Relaxed surfaces of La2Cu7Ga3 (P2/m)

Miller indices refer to the conventional cell with roughly a = 5.3 Å, b = 4.2 Å, c = 9.1 Å, beta = 90.8°. A slab's termination, or an adsorbate's site, needn't be the most stable one. Unless it was free, the lattice is the bulk crystal's, which may come from another functional.

A (001) slab with O added as an adsorbate (14 Cu, 6 Ga, 4 La and 1 O atoms), relaxed in RPBE with the first 12 atoms held:
25
Lattice="4.2597 5.3178 0 -4.2597 5.3178 0 0 0 23.324" pbc="T T F"
Cu 0 3.991 6.818
Cu 0 9.308 6.818
Ga -2.13 7.972 7.309
Ga 2.13 7.972 7.309
Cu -2.13 5.256 7.438
Cu 2.13 5.256 7.438
Cu 0 1.29 7.722
Cu 0 6.608 7.722
La 0 3.999 9.637
La 0 9.316 9.637
Ga -2.13 6.598 9.704
Ga 2.13 6.598 9.704
Cu -0.029 1.324 11.37
Cu 0.028 6.642 11.364
Cu -2.129 5.344 11.847
Cu -2.129 7.953 11.795
Cu 2.128 5.293 11.966
Cu 2.128 7.969 11.966
Cu -0.001 3.963 12.699
Cu -0.001 9.288 12.698
Ga 2.13 3.696 14.031
Ga -2.131 4.211 14.035
La -0.241 1.298 14.494
La 0.234 6.616 14.483
O 2.123 6.513 15.507

A (001) slab with O added as an adsorbate (14 Cu, 6 Ga, 4 La and 1 O atoms), relaxed in RPBE with the first 12 atoms held:
25
Lattice="4.2597 5.3178 0 -4.2597 5.3178 0 0 0 23.324" pbc="T T F"
Cu 0 3.991 6.818
Cu 0 9.308 6.818
Ga -2.13 7.972 7.309
Ga 2.13 7.972 7.309
Cu -2.13 5.256 7.438
Cu 2.13 5.256 7.438
Cu 0 1.29 7.722
Cu 0 6.608 7.722
La 0 3.999 9.637
La 0 9.316 9.637
Ga -2.13 6.598 9.704
Ga 2.13 6.598 9.704
Cu 0.01 1.321 11.306
Cu -0.01 6.639 11.306
Cu 2.13 2.725 11.826
Cu -2.13 5.34 11.943
Cu 2.13 5.285 11.867
Cu 2.13 7.899 11.927
Cu 0.015 4.006 12.675
Cu -0.015 9.324 12.675
Ga -2.13 3.904 14.059
Ga 2.13 4.169 14.24
La 0.176 1.388 14.322
La -0.176 6.706 14.322
O -2.13 7.546 15.058

A (001) slab (14 Cu, 6 Ga and 4 La atoms), relaxed in RPBE with the first 12 atoms held:
24
Lattice="4.2597 5.3178 0 -4.2597 5.3178 0 0 0 23.324" pbc="T T F"
Cu 0 3.991 6.818
Cu 0 9.308 6.818
Ga -2.13 7.972 7.309
Ga 2.13 7.972 7.309
Cu -2.13 5.256 7.438
Cu 2.13 5.256 7.438
Cu 0 1.29 7.722
Cu 0 6.608 7.722
La 0 3.999 9.637
La 0 9.316 9.637
Ga -2.13 6.598 9.704
Ga 2.13 6.598 9.704
Cu 0.002 1.329 11.227
Cu -0.001 6.646 11.227
Cu -2.129 5.342 11.945
Cu 2.131 5.342 11.943
Cu -2.129 7.948 11.939
Cu 2.131 7.948 11.938
Cu 0.001 3.979 12.651
Cu 0.001 9.296 12.651
Ga -2.128 3.989 14.119
Ga 2.13 3.984 14.119
La 0.001 1.321 14.16
La 0.004 6.638 14.161
